Relaxed structures: Fm-3m K2Se(110) on F-43m GaAs(110)

1 cell of K2Se(110) on 2 of GaAs(110), with [1-10] along [001]; the film is strained by +4.6% and +4.6% in the plane and −3.3% along its normal. The learned potential PET-MAD placed the film on the substrate, for up to three pairs of terminations. DFT then relaxed up to 6 Å on each side of the interface, with the rest of the substrate held and the rest of the film rigid, and the same atoms of each slab alone.

The interface (24 As, 24 Ga, 14 K and 7 Se atoms), relaxed in r2SCAN+rVV10:
69
Lattice="0 5.6497 0 -7.9899 0 0 0 0 53.76" pbc="T T F"
As -4.003 1.229 6.912
As -0.008 1.229 6.912
Ga -6 2.421 7.581
Ga -2.005 2.421 7.581
Ga -3.996 0.015 9.065
Ga -0.001 0.015 9.065
As -5.995 4.246 9.165
As -2 4.246 9.165
As -3.996 1.387 11.131
As -0.001 1.387 11.131
Ga -5.992 2.811 11.162
Ga -1.998 2.811 11.162
Ga -3.995 0 13.144
Ga 0 0 13.144
As -5.992 4.237 13.144
As -1.998 4.237 13.144
As -3.995 1.412 15.142
As 0 1.412 15.142
Ga -5.992 2.825 15.142
Ga -1.998 2.825 15.142
Ga -3.995 0 17.139
Ga 0 0 17.139
As -5.992 4.237 17.139
As -1.998 4.237 17.139
As -3.995 1.412 19.137
As 0 1.412 19.137
Ga -5.992 2.825 19.137
Ga -1.998 2.825 19.137
Ga -3.995 0 21.134
Ga 0 0 21.134
As -5.992 4.237 21.134
As -1.998 4.237 21.134
As -3.995 1.412 23.132
As 0 1.412 23.132
Ga -5.992 2.825 23.132
Ga -1.998 2.825 23.132
As -6.004 4.226 25.136
As -1.982 4.234 25.125
Ga -3.996 5.623 25.095
Ga -7.984 0.018 25.156
As -3.996 1.465 27.063
Ga -1.959 2.843 27.145
As -7.989 1.39 27.205
Ga -6.037 2.848 27.172
Ga -3.955 5.229 28.535
As -1.978 4.103 29.232
Ga -0.017 5.571 29.197
As -5.952 4.144 29.253
K -3.642 2.025 30.922
Se -0.379 0.715 31.488
K -7.272 3.462 32.014
K -2.466 0.071 33.857
K -6.239 0.296 34.041
Se -4.485 3.026 33.972
Se -0.465 0.14 36.528
K -6.494 2.965 36.526
K -2.428 2.966 36.526
K -6.423 0.141 39.136
K -2.499 0.14 39.136
Se -4.46 2.965 39.138
Se -0.465 0.14 41.748
K -6.494 2.965 41.746
K -2.428 2.966 41.746
K -6.39 0.144 44.295
K -2.535 0.143 44.288
Se -4.466 2.97 44.428
Se -0.473 0.146 46.742
K -6.698 2.97 46.874
K -2.244 2.975 46.879

The strained slab of Fm-3m K2Se(110) alone (14 K and 7 Se atoms), relaxed in r2SCAN+rVV10:
21
Lattice="0 5.6497 0 -7.9899 0 0 0 0 28.8" pbc="T T F"
K -6.675 2.956 6.662
K -2.222 2.961 6.658
Se -0.451 0.133 6.795
Se -4.444 2.955 9.11
K -6.369 0.13 9.242
K -2.513 0.129 9.248
Se -0.443 0.126 11.791
K -6.473 2.951 11.789
K -2.407 2.951 11.789
K -6.402 0.127 14.399
K -2.478 0.126 14.399
Se -4.438 2.95 14.401
Se -0.443 0.126 17.011
K -6.473 2.951 17.009
K -2.407 2.951 17.009
K -6.369 0.13 19.558
K -2.513 0.128 19.551
Se -4.444 2.955 19.691
Se -0.451 0.132 22.005
K -6.676 2.956 22.137
K -2.222 2.961 22.142
